Relaxed crystal structures

Bi2W2O9 (Pbcn), relaxed in r2SCANh:
{"group": "Pbcn", "cell": {"a": 23.773, "b": 5.424, "c": 5.45}, "sites": [["Bi", "8d", 0.1964, 0.2274, 0.1322], ["W", "8d", 0.0764, 0.2542, 0.666], ["O", "4c", 0, 0.6915, 0.25], ["O", "8d", 0.0655, 0.0415, 0.4268], ["O", "8d", 0.0878, 0.4708, 0.9928], ["O", "8d", 0.1513, 0.1811, 0.7272], ["O", "8d", 0.2494, 0.0136, 0.4143]]}

W2Sb2O9 (Pbcn), relaxed in r2SCANh:
{"group": "Pbcn", "cell": {"a": 25.142, "b": 5.193, "c": 5.477}, "sites": [["Sb", "8d", 0.191, 0.185, 0.1463], ["W", "8d", 0.0713, 0.2525, 0.6728], ["O", "4c", 0, 0.6599, 0.25], ["O", "8d", 0.0553, 0.0382, 0.4362], ["O", "8d", 0.0871, 0.4694, 0.9948], ["O", "8d", 0.1405, 0.1252, 0.7222], ["O", "8d", 0.2307, 0.0563, 0.4376]]}

Mo2As2O9 (Pbcn), relaxed in r2SCANh:
{"group": "Pbcn", "cell": {"a": 22.479, "b": 5.347, "c": 5.92}, "sites": [["As", "8d", 0.2048, 0.2424, 0.0047], ["Mo", "8d", 0.0803, 0.25, 0.6687], ["O", "4c", 0, 0.7243, 0.25], ["O", "8d", 0.0765, -0.0033, 0.4908], ["O", "8d", 0.0845, 0.5076, 0.9787], ["O", "8d", 0.1609, 0.2308, 0.7471], ["O", "8d", 0.253, -0.0016, 0.3978]]}

W2As2O9 (Cmce), relaxed in r2SCANh:
{"group": "Cmce", "cell": {"a": 5.317, "b": 5.742, "c": 22.87}, "sites": [["W", "8f", 0, 0.0674, 0.0806], ["As", "8f", 0, 0.2375, 0.295], ["O", "4a", 0, 0, 0], ["O", "8e", 0.25, 0.3479, 0.25], ["O", "8f", 0, 0.0026, 0.1612], ["O", "16g", 0.2494, 0.2332, 0.9193]]}

Bi2Mo2O9 (Pbcn), relaxed in r2SCANh:
{"group": "Pbcn", "cell": {"a": 23.347, "b": 5.505, "c": 5.506}, "sites": [["Bi", "8d", 0.1961, 0.2251, 0.1163], ["Mo", "8d", 0.0757, 0.2573, 0.6446], ["O", "4c", 0, 0.6887, 0.25], ["O", "8d", 0.0633, 0.0579, 0.4097], ["O", "8d", 0.0894, 0.4699, 0.992], ["O", "8d", 0.1498, 0.1734, 0.7209], ["O", "8d", 0.2498, 0.0149, 0.4022]]}

Bi2WO6 (Pca21), relaxed in r2SCANh:
{"group": "Pca2_1", "cell": {"a": 5.471, "b": 16.536, "c": 5.497}, "sites": [["Bi", "4a", 0.5252, 0.4233, 0.9692], ["Bi", "4a", 0.4762, 0.0767, 0.9761], ["W", "4a", 0.0037, 0.2497, 0.0096], ["O", "4a", 0.0711, 0.1424, 0.0887], ["O", "4a", 0.2672, 1.0011, 0.2656], ["O", "4a", 0.2326, 0.5012, 0.2574], ["O", "4a", 0.7196, 0.2305, 0.2806], ["O", "4a", 0.2331, 0.2689, 0.3257], ["O", "4a", 0.5756, 0.3568, 0.5791]]}
